Relaxed crystal structures

KHf2ZrC2O2 (R-3m), relaxed in r2SCAN:
{"group": "R-3m", "cell": {"a": 3.275, "c": 34.773}, "sites": [["Zr", "3a", 0, 0, 0], ["K", "3b", 0, 0, 0.5], ["O", "6c", 0, 0, 0.1111], ["Hf", "6c", 0, 0, 0.2573], ["C", "6c", 0, 0, 0.3743]]}

K2Hf4Zr2C3O6 (C2/m), relaxed in r2SCAN:
{"group": "C2/m", "cell": {"a": 5.612, "b": 9.724, "c": 9.01, "beta": 90.07}, "sites": [["C", "2a", 0, 0, 0], ["C", "4g", 0, 0.3322, 0], ["Zr", "4i", 0.3327, 0, 0.1474], ["Hf", "8j", 0.3343, 0.334, 0.1474], ["O", "4i", 0.669, 0, 0.2738], ["O", "8j", 0.6659, 0.3278, 0.2737], ["K", "4h", 0, 0.3335, 0.5]]}

Cs4Hf10Zr4C7O14 (R3), relaxed in r2SCAN:
{"group": "R3", "cell": {"a": 8.577, "c": 29.612}, "sites": [["C", "3a", 0, 0, 0], ["C", "9b", 0.1441, 0.429, -0.0003], ["C", "9b", 0.8579, 0.5735, -0.0004], ["Zr", "3a", 0, 0, 0.7115], ["Hf", "9b", 0.1422, 0.4271, 0.7116], ["Hf", "9b", 0.8564, 0.5701, 0.7106], ["Hf", "3a", 0, 0, 0.288], ["Zr", "9b", 0.144, 0.4299, 0.2875], ["Hf", "9b", 0.8556, 0.5717, 0.2878], ["O", "3a", 0, 0, 0.4158], ["O", "9b", 0.138, 0.4238, 0.4148], ["O", "9b", 0.8571, 0.5709, 0.4153], ["O", "3a", 0, 0, 0.5803], ["O", "9b", 0.1473, 0.4344, 0.5844], ["O", "9b", 0.8597, 0.5667, 0.5834], ["Cs", "3a", 0, 0, 0.1642], ["Cs", "9b", 0.5402, 0.9716, 0.1675]]}

Cs2Hf4Zr2C3O6 (P21/c), relaxed in r2SCAN:
{"group": "P2_1/c", "cell": {"a": 10.035, "b": 9.732, "c": 5.637, "beta": 102.06}, "sites": [["C", "2a", 0, 0, 0], ["C", "4e", 0.0017, 0.3325, 0.001], ["Zr", "4e", 0.1354, -0.0014, 0.7174], ["Hf", "4e", 0.1373, 0.3339, 0.7175], ["Hf", "4e", 0.1329, 0.6672, 0.7165], ["O", "4e", 0.2503, -0.0015, 0.4193], ["O", "4e", 0.2529, 0.3294, 0.4331], ["O", "4e", 0.2488, 0.6712, 0.4272], ["Cs", "4e", 0.4953, 0.3694, 0.2262]]}

Rb2Hf4Zr2C3O6 (P21/c), relaxed in r2SCAN:
{"group": "P2_1/c", "cell": {"a": 9.65, "b": 9.719, "c": 5.617, "beta": 102.11}, "sites": [["C", "2a", 0, 0, 0], ["C", "4e", 0.002, 0.3327, 0.0007], ["Zr", "4e", 0.1417, 0.9985, 0.7181], ["Hf", "4e", 0.1428, 0.334, 0.7167], ["Hf", "4e", 0.1376, 0.6672, 0.7171], ["O", "4e", 0.2611, 0.9987, 0.4206], ["O", "4e", 0.264, 0.3289, 0.4324], ["O", "4e", 0.2594, 0.6718, 0.4302], ["Rb", "4e", 0.4952, 0.3583, 0.201]]}

Rb2Hf6C3O6 (P21/c), relaxed in r2SCAN:
{"group": "P2_1/c", "cell": {"a": 9.641, "b": 9.675, "c": 5.593, "beta": 102.11}, "sites": [["C", "2a", 0, 0, 0], ["C", "4e", 0.0019, 0.3337, 0.0007], ["Hf", "4e", 0.1408, 0.9986, 0.7179], ["Hf", "4e", 0.1418, 0.334, 0.7164], ["Hf", "4e", 0.137, 0.6673, 0.7171], ["O", "4e", 0.2606, 0.9986, 0.4276], ["O", "4e", 0.2633, 0.3325, 0.4294], ["O", "4e", 0.259, 0.6683, 0.4268], ["Rb", "4e", 0.4956, 0.3592, 0.2028]]}

Cs3Hf6Zr4C5O10 (Cmcm), relaxed in r2SCAN:
{"group": "Cmcm", "cell": {"a": 16.23, "b": 5.632, "c": 19.664}, "sites": [["C", "4a", 0, 0, 0], ["C", "8e", 0.2009, 0, 0], ["C", "8e", 0.3996, 0, 0], ["Hf", "8f", 0, 0.3319, 0.0666], ["Hf", "16h", 0.1997, 0.3333, 0.0683], ["Zr", "16h", 0.4007, 0.3319, 0.0681], ["O", "8f", 0, 0.6636, 0.1246], ["O", "16h", 0.2031, 0.6623, 0.1249], ["O", "16h", 0.4001, 0.675, 0.1244], ["Cs", "4c", 0, 0.4017, 0.25], ["Cs", "8g", 0.3247, 0.4589, 0.25]]}
